Relaxed structures: P42/mnm IrO2(100) on P-3m1 CaMg2N2(0001)

4 cells of IrO2(100) on 5 of CaMg2N2(0001), with [001] along [1-100]; the film is strained by −1.5% and −3.4% in the plane and +3.1% along its normal. The learned potential PET-MAD placed the film on the substrate, for up to three pairs of terminations. DFT then relaxed up to 6 Å on each side of the interface, with the rest of the substrate held and the rest of the film rigid, and the same atoms of each slab alone.

The interface (15 Ca, 24 Ir, 30 Mg, 30 N and 48 O atoms), relaxed in r2SCAN+rVV10:
147
Lattice="0 6.1023 0 -8.8079 -3.0511 0 0 0 46.08" pbc="T T F"
Mg -7.046 -2.032 6.939
Mg -5.285 1.019 6.939
Mg -1.761 1.019 6.939
Mg -3.523 4.07 6.939
Mg 0 4.07 6.939
N -5.284 -1.016 7.53
N -7.046 2.035 7.53
N -3.522 2.035 7.53
N 0.001 2.035 7.53
N -1.761 5.086 7.53
Ca -8.801 -3.047 9.132
Ca -7.04 0.004 9.132
Ca -3.517 0.004 9.132
Ca -5.278 3.055 9.132
Ca -1.755 3.055 9.132
N -7.045 -2.034 10.758
N -8.807 1.017 10.758
N -5.284 1.017 10.758
N -1.761 1.017 10.758
N -3.522 4.068 10.758
Mg -5.284 -1.017 11.303
Mg -7.046 2.034 11.303
Mg -3.522 2.034 11.303
Mg 0.001 2.034 11.303
Mg -1.761 5.085 11.303
Mg -7.046 -2.034 12.992
Mg -5.285 1.017 12.992
Mg -1.762 1.017 12.992
Mg -3.523 4.068 12.992
Mg 0 4.068 12.992
N -5.285 -1.017 13.551
N -7.046 2.034 13.551
N -3.523 2.034 13.551
N 0 2.034 13.551
N -1.762 5.085 13.551
Ca -7.046 0 15.167
Ca -3.523 0 15.167
Ca 0 0 15.167
Ca -5.285 3.051 15.167
Ca -1.762 3.051 15.167
N -7.046 -2.034 16.784
N -5.285 1.017 16.784
N -1.762 1.017 16.784
N -3.523 4.068 16.784
N 0 4.068 16.784
Mg -5.285 -1.017 17.342
Mg -7.046 2.034 17.342
Mg -3.523 2.034 17.342
Mg 0 2.034 17.342
Mg -1.762 5.085 17.342
Mg -7.073 -2.022 19.043
Mg -8.802 1.023 19.045
Mg -5.29 0.985 19.04
Mg -1.794 1.015 19.031
Mg -3.533 4.077 19.055
N -5.3 -1.05 19.637
N -7.03 2.049 19.586
N -3.556 2.043 19.627
N -0.025 2.03 19.576
N -1.783 5.084 19.575
Ca -0.188 -0.036 21.196
Ca -5.368 2.938 21.154
Ca -1.666 3.037 21.179
Ca -7.075 0.108 21.253
Ca -3.577 0.089 21.294
N -8.796 1.075 22.461
N -5.341 1.067 22.609
N -1.816 0.975 22.689
Mg -3.584 1.866 23.612
Mg -7.159 1.92 23.657
Mg -0.717 2.49 23.72
Mg -1.303 5.316 23.807
N -6.73 -2.178 24.123
N -2.428 3.617 24.139
Mg -5.704 -0.385 24.193
O -4.103 -0.735 25.137
O -8.618 2.311 25.125
O -8.673 -0.759 25.377
O -4.339 2.257 25.353
Ir -7.552 -2.269 25.845
Ir -3.185 3.78 25.883
Ir -7.586 0.768 26.011
Ir -3.241 0.745 26.087
O -6.58 -0.747 26.689
O -6.639 2.335 26.719
O -2.211 5.293 26.72
O -2.299 2.298 26.813
O -0.049 0.776 27.48
O -0.115 3.849 27.546
O -4.436 3.855 27.497
O -4.458 0.802 27.575
Ir -5.435 -0.743 28.281
Ir -5.447 2.344 28.277
Ir -1.044 2.307 28.29
Ir -1.044 5.362 28.285
O -6.393 0.799 29.106
O -1.972 0.784 29.142
O -1.973 3.838 29.143
O -6.382 3.851 29.132
O -8.574 -0.732 29.767
O -4.183 -0.731 29.787
O -8.585 2.327 29.777
O -4.181 2.323 29.779
Ir -7.656 -2.254 30.612
Ir -7.654 0.798 30.604
Ir -3.253 0.796 30.611
Ir -3.251 3.846 30.615
O -6.753 -0.728 31.475
O -2.349 -0.728 31.475
O -6.753 2.323 31.475
O -2.349 2.323 31.475
O -4.55 0.798 32.063
O -0.146 0.798 32.063
O -4.55 3.849 32.063
O -0.146 3.849 32.063
Ir -5.451 -0.724 32.921
Ir -5.451 2.327 32.921
Ir -1.048 2.327 32.921
Ir -1.048 5.378 32.921
O -6.359 0.801 33.78
O -1.955 0.801 33.78
O -6.359 3.852 33.78
O -1.955 3.852 33.78
O -8.563 -0.724 34.38
O -4.159 -0.724 34.38
O -8.563 2.327 34.38
O -4.159 2.327 34.38
Ir -7.648 -2.249 35.244
Ir -7.648 0.802 35.244
Ir -3.244 0.802 35.244
Ir -3.244 3.853 35.244
O -6.691 -0.723 36.062
O -2.287 -0.723 36.062
O -6.691 2.328 36.062
O -2.287 2.328 36.062
O -4.533 0.8 36.703
O -0.129 0.8 36.703
O -4.533 3.852 36.703
O -0.129 3.852 36.703
Ir -5.487 -0.724 37.567
Ir -5.487 2.327 37.567
Ir -1.083 2.327 37.567
Ir -1.083 5.378 37.567
O -6.018 0.801 38.61
O -1.614 0.801 38.61
O -6.018 3.852 38.61
O -1.614 3.852 38.61

The strained slab of P42/mnm IrO2(100) alone (24 Ir and 48 O atoms), relaxed in r2SCAN+rVV10:
72
Lattice="0 6.1023 0 -8.8079 -3.0511 0 0 0 26.88" pbc="T T F"
O -8.693 -0.86 6.709
O -4.289 -0.86 6.709
O -8.693 2.191 6.709
O -4.289 2.19 6.709
Ir -7.984 -2.387 7.635
Ir -7.984 0.664 7.635
Ir -3.58 0.664 7.635
Ir -3.58 3.715 7.634
O -6.976 -0.861 8.439
O -2.572 -0.861 8.439
O -6.976 2.19 8.439
O -2.572 2.19 8.439
O -4.729 0.667 9.207
O -0.325 0.667 9.207
O -4.729 3.718 9.207
O -0.325 3.718 9.207
Ir -5.753 -0.86 9.948
Ir -5.753 2.192 9.948
Ir -1.349 2.192 9.949
Ir -1.349 5.243 9.949
O -6.679 0.666 10.806
O -2.276 0.666 10.805
O -6.679 3.717 10.806
O -2.275 3.717 10.805
O -4.471 -0.858 11.443
O -4.471 2.193 11.443
O -0.067 2.193 11.443
O -0.067 5.244 11.443
Ir -7.955 -2.383 12.285
Ir -7.955 0.668 12.285
Ir -3.551 0.668 12.285
Ir -3.551 3.719 12.285
O -7.052 -0.857 13.148
O -2.648 -0.857 13.148
O -7.052 2.194 13.148
O -2.648 2.194 13.148
O -4.849 0.668 13.736
O -0.445 0.668 13.736
O -4.849 3.72 13.736
O -0.445 3.72 13.736
Ir -5.751 -0.853 14.595
Ir -5.751 2.198 14.595
Ir -1.347 2.198 14.595
Ir -1.347 5.249 14.595
O -6.658 0.672 15.453
O -2.254 0.672 15.453
O -6.658 3.723 15.453
O -2.254 3.723 15.453
O -4.458 -0.854 16.053
O -4.458 2.197 16.053
O -0.054 2.197 16.053
O -0.054 5.248 16.053
Ir -7.947 -2.379 16.917
Ir -7.947 0.672 16.917
Ir -3.543 0.672 16.917
Ir -3.543 3.724 16.917
O -6.99 -0.853 17.735
O -2.586 -0.853 17.735
O -6.99 2.198 17.735
O -2.586 2.198 17.735
O -4.832 0.671 18.376
O -0.428 0.671 18.376
O -4.832 3.722 18.376
O -0.428 3.722 18.376
Ir -5.786 -0.854 19.241
Ir -5.786 2.198 19.241
Ir -1.382 2.198 19.241
Ir -1.382 5.249 19.241
O -6.317 0.672 20.283
O -1.913 0.672 20.283
O -6.317 3.723 20.283
O -1.913 3.723 20.283
